Relaxed surfaces of Ba3Y2MoO9 (Immm)

Miller indices refer to the conventional cell with roughly a = 6.1 Å, b = 8.6 Å, c = 18.3 Å. A slab's termination, or an adsorbate's site, needn't be the most stable one. Unless it was free, the lattice is the bulk crystal's, which may come from another functional.

A (103) slab (18 Ba, 6 Mo, 54 O and 12 Y atoms), relaxed in r2SCAN with the first 30 atoms held:
90
Lattice="8.5403 0 0 -4.2702 12.7833 0 0 0 26.7655" pbc="T T F"
O 0 6.321 12.161
O 4.27 10.676 12.205
Ba 2.212 4.188 12.328
Ba 6.329 4.188 12.328
O 0 10.557 12.306
Ba -2.033 12.772 12.389
Ba 2.033 12.772 12.389
O 4.27 2.204 12.473
Ba -2.058 8.573 12.451
Ba 2.058 8.573 12.451
O 0 2.084 12.574
O 4.27 6.439 12.618
O 0 8.425 14.435
O 0 0.171 14.485
Mo 0 2.099 14.502
O 0 4.02 14.46
Y 0 6.311 14.452
O 2.332 6.335 14.476
O 6.208 6.335 14.476
Mo 4.27 6.397 14.538
O -2.166 10.639 14.52
Y 0 10.639 14.52
O 2.166 10.639 14.52
Y 4.27 10.639 14.52
O 4.27 0.07 14.604
O 1.938 2.161 14.563
Y 4.27 2.185 14.587
O 6.602 2.161 14.563
O 4.27 4.476 14.579
O 4.27 8.324 14.555
O 4.27 2.647 7.997
O 0 9.942 8.008
O 0 1.738 8.076
O 4.27 6.299 8.118
Ba 2.011 0.122 8.326
Ba 6.529 0.122 8.326
Ba 2.382 4.321 8.278
Ba 6.159 4.321 8.278
Ba -2.073 8.512 8.317
Ba 2.073 8.512 8.317
O 0 6.446 8.358
O 4.27 10.687 8.363
O 0 12.718 9.821
Y 0 10.614 10.127
Y 4.27 2.126 10.202
Y 0 2.18 10.209
O 0 4.435 10.209
Mo 0 6.383 10.228
O -2.319 10.589 10.208
O 2.319 10.589 10.208
O 2.115 1.962 10.323
O 6.425 1.962 10.323
O -1.959 6.423 10.266
O 1.959 6.423 10.266
Y 4.27 6.478 10.291
O 0 8.282 10.348
O 4.27 8.722 10.303
Mo 4.27 10.67 10.251
O 4.27 12.562 10.329
O 4.27 4.347 10.413
O 0 1.958 16.452
O 4.27 6.465 16.484
O 0 6.323 16.616
Ba -2.045 12.709 16.551
Ba 2.045 12.709 16.551
Ba 2.044 4.278 16.742
Ba 6.497 4.278 16.742
Ba -1.937 8.407 16.7
Ba 1.937 8.407 16.7
O 4.27 11.027 16.724
O 4.27 2.581 16.847
O 0 10.717 16.788
O 2.325 1.934 18.399
O 6.216 1.934 18.399
Mo 4.27 10.757 18.501
Mo 4.27 1.941 18.639
O 0 4.056 18.562
O 2.228 6.181 18.581
O 6.312 6.181 18.581
O 4.27 8.838 18.632
Y 0 2.005 18.66
Y 4.27 6.694 18.742
O 0 8.479 18.664
O -2.393 10.656 18.678
O 2.393 10.656 18.678
O 4.27 0.121 18.845
Y 0 6.268 18.808
Y 0 10.577 18.85
O 4.27 12.469 19.118
O 4.27 3.06 19.941

A (010) slab (18 Ba, 6 Mo, 54 O and 12 Y atoms), relaxed in r2SCAN with the first 42 atoms held:
90
Lattice="6.0288 0 0 0 18.0703 0 0 0 28.814" pbc="T T F"
O 0 3.073 12.075
O 0 14.997 12.075
O 3.014 0 12.241
Ba 0 6.111 12.195
Ba 3.014 9.035 12.17
Ba 0 11.959 12.195
Ba 3.014 2.924 12.349
O 0 9.035 12.303
Ba 3.014 15.146 12.349
Ba 0 0 12.374
O 3.014 5.962 12.469
O 3.014 12.108 12.469
Y 3.014 0 14.407
O 1.508 1.625 14.407
O 4.521 1.625 14.407
Y 0 3.107 14.407
O 1.627 4.721 14.407
O 4.402 4.721 14.407
Mo 3.014 6.049 14.407
O 1.662 7.424 14.407
O 4.366 7.424 14.407
Y 0 9.035 14.407
O 1.662 10.647 14.407
O 4.366 10.647 14.407
Mo 3.014 12.021 14.407
O 1.627 13.349 14.407
O 4.402 13.349 14.407
Y 0 14.963 14.407
O 1.508 16.445 14.407
O 4.521 16.445 14.407
O 3.014 5.962 16.345
O 3.014 12.108 16.345
Ba 0 0 16.44
Ba 3.014 2.924 16.465
O 0 9.035 16.511
Ba 3.014 15.146 16.465
O 3.014 0 16.573
Ba 0 6.111 16.619
Ba 3.014 9.035 16.644
Ba 0 11.959 16.619
O 0 3.073 16.739
O 0 14.997 16.739
O 3.014 0 7.936
Ba 3.014 2.664 8.302
O 0 2.751 8.27
O 0 15.319 8.27
Ba 3.014 15.406 8.302
Ba 0 0 8.385
Mo 0 3.071 10.102
O 1.461 4.238 10.055
O 4.568 4.238 10.055
O 1.461 13.833 10.055
O 4.568 13.833 10.055
Mo 0 14.999 10.102
Y 3.014 0 10.201
O 1.385 1.568 10.189
O 4.644 1.568 10.189
Y 0 9.035 10.162
O 1.385 16.503 10.189
O 4.644 16.503 10.189
Y 3.014 6.061 10.258
Y 3.014 12.009 10.258
O 1.485 7.423 10.368
O 4.544 7.423 10.368
O 1.485 10.647 10.368
O 4.544 10.647 10.368
O 1.485 7.423 18.446
O 4.544 7.423 18.446
O 1.485 10.647 18.446
O 4.544 10.647 18.446
Y 3.014 0 18.613
O 1.385 1.568 18.625
O 4.644 1.568 18.625
Y 3.014 6.061 18.556
Y 3.014 12.009 18.556
O 1.385 16.503 18.625
O 4.644 16.503 18.625
Mo 0 3.071 18.712
Y 0 9.035 18.652
Mo 0 14.999 18.712
O 1.461 4.238 18.759
O 4.568 4.238 18.759
O 1.461 13.833 18.759
O 4.568 13.833 18.759
Ba 0 0 20.43
Ba 3.014 2.664 20.512
O 0 2.751 20.544
O 0 15.319 20.544
Ba 3.014 15.406 20.512
O 3.014 0 20.878

A (101) slab (24 Ba, 8 Mo, 72 O and 16 Y atoms), relaxed in r2SCAN with the first 48 atoms held:
120
Lattice="10.4381 0 0 -3.4505 15.586 0 0 0 27.2378" pbc="T T F"
O 8.659 5.477 11.71
O 1.714 13.27 11.71
O 6.855 1.606 11.853
O 1.873 1.716 11.91
Mo 2.59 3.518 11.882
O 3.459 5.253 11.91
Y 4.442 7.368 11.92
O -0.089 9.399 11.853
O 5.367 9.509 11.91
Mo 6.084 11.311 11.882
O 6.953 13.046 11.91
Y -2.502 15.161 11.92
O 1.01 4.227 12.73
O 4.504 12.02 12.73
O 9.668 0.345 12.882
Ba 4.453 0.427 12.871
Ba 6.137 4.184 12.871
O 2.724 8.138 12.882
Ba 7.947 8.22 12.871
Ba -0.807 11.977 12.871
O 3.339 3.183 13.619
O 6.833 10.976 13.619
Y 7.827 1.171 13.797
O 8.713 3.148 13.797
Y -0.865 5.067 13.797
O -0.004 6.987 13.797
Y 0.882 8.964 13.797
O 1.768 10.941 13.797
Y 2.629 12.86 13.797
O 3.49 14.78 13.797
O 5.369 6.952 13.974
O -1.575 14.745 13.974
Ba 0.762 1.914 14.722
O 5.985 1.996 14.711
Ba 2.571 5.951 14.722
Ba 4.256 9.707 14.722
O -0.959 9.789 14.711
Ba 6.065 13.744 14.722
O 7.698 5.908 14.863
O 0.754 13.701 14.863
O 3.342 0.626 15.683
Y 4.267 2.767 15.673
O 5.25 4.882 15.683
Mo 6.118 6.616 15.711
O 6.836 8.419 15.683
Y 7.76 10.56 15.673
O -1.694 12.675 15.683
Mo -0.826 14.409 15.711
O 0.535 2.204 7.851
O 2.198 5.922 7.856
O 3.913 10.01 7.89
O 5.618 13.802 7.883
Y 9.606 0.383 8.139
Y 2.639 8.167 8.128
Y 0.755 4.339 8.236
Y 4.246 12.136 8.235
O 8.116 10.397 8.348
O 6.784 6.266 8.514
O -0.117 14.141 8.511
Ba 6.201 8.992 9.062
Ba -2.538 12.76 9.058
O 8.025 1.125 9.237
O -1.03 5.096 9.194
O 1.048 8.849 9.225
O 2.498 12.963 9.203
Ba 2.581 1.053 9.258
Ba 4.412 5.174 9.257
O 3.781 7.588 9.815
Y -0.868 9.747 9.767
O -3.094 15.501 9.812
Mo 7.797 5.873 9.948
Mo 0.848 13.646 9.946
Y 6.177 1.909 9.962
O 1.653 15.504 10.047
O 1.734 3.89 10.146
O 6.949 4.042 10.057
O 8.556 7.616 10.074
O 5.246 11.7 10.133
O 0.051 11.921 10.069
O 4.113 2.836 10.842
Ba 9.433 2.806 11.028
Ba 0.72 6.775 11.034
Ba 2.44 10.541 11.027
Ba 4.248 14.445 11.024
O 6.304 6.443 11.103
O 7.64 10.614 11.082
O -0.569 14.389 11.099
O 8.78 0.484 15.71
O 2.06 8.674 15.721
O 0.074 4.668 15.807
O 3.716 12.346 15.767
O 2.386 3.613 16.427
O 4.567 7.373 16.713
O -2.484 15.088 16.651
Ba 7.875 3.549 16.842
Ba -0.795 7.341 16.793
Ba 0.647 11.075 16.807
O 5.963 11.368 16.791
Ba 2.581 15.54 16.849
O 6.882 6.329 17.409
O -0.194 14.098 17.438
O 0.148 2.427 17.475
O 1.822 6.055 17.496
Mo 4.232 12.127 17.487
Y 9.439 0.468 17.644
Mo 0.851 4.296 17.603
Y 2.518 8.208 17.668
O -2.069 10.379 17.75
O 4.721 2.459 17.758
O 3.923 10.346 18.026
O 5.311 13.578 18.011
O 7.663 1.331 18.15
Ba 2.556 1.357 18.236
Ba 4.184 4.886 18.242
O 0.699 8.972 18.157
Ba 6.284 8.976 18.195
Ba -2.535 12.788 18.196
O 2.746 12.764 18.195
O -0.634 4.983 18.302
O 1.912 3.807 19.019

A (001) slab (12 Ba, 4 Mo, 36 O and 8 Y atoms), relaxed in r2SCAN with the first 36 atoms held:
60
Lattice="6.0288 0 0 0 8.5403 0 0 0 33.4637" pbc="T T F"
Y 0 0 12.214
O 0 2.104 12.214
Ba 3.014 2.237 12.214
Y 0 4.27 12.214
Ba 3.014 6.304 12.214
O 0 6.436 12.214
O 1.662 0 13.826
O 4.366 0 13.826
O 1.507 4.27 13.839
O 4.522 4.27 13.839
Ba 0 2.212 15.139
Ba 0 6.329 15.139
Mo 3.014 0 15.2
O 3.014 1.938 15.287
Y 3.014 4.27 15.321
O 3.014 6.602 15.287
O 1.627 0 16.529
O 4.402 0 16.529
O 1.388 4.27 16.935
O 4.641 4.27 16.935
Y 0 0 18.142
O 0 2.332 18.176
O 0 6.208 18.176
Ba 3.014 2.058 18.325
Mo 0 4.27 18.264
Ba 3.014 6.482 18.325
O 1.508 0 19.625
O 4.521 0 19.625
O 1.352 4.27 19.638
O 4.677 4.27 19.638
Y 3.014 0 21.249
Ba 0 2.033 21.249
O 3.014 2.166 21.249
Y 3.014 4.27 21.249
O 3.014 6.374 21.249
Ba 0 6.507 21.249
O 1.574 0 8.033
O 4.455 0 8.033
Mo 3.014 0 9.074
O 3.014 1.997 9.206
Y 3.014 4.27 9.185
O 3.014 6.544 9.206
Ba 0 1.872 9.413
Ba 0 6.669 9.413
O 1.47 4.27 10.489
O 4.559 4.27 10.489
O 1.626 0 10.661
O 4.403 0 10.661
O 1.388 4.27 22.802
O 4.641 4.27 22.802
O 1.545 0 22.974
O 4.484 0 22.974
Ba 3.014 2.398 24.051
Ba 3.014 6.142 24.051
Y 0 0 24.279
O 0 2.273 24.257
O 0 6.267 24.257
Mo 0 4.27 24.389
O 1.44 4.27 25.431
O 4.589 4.27 25.431
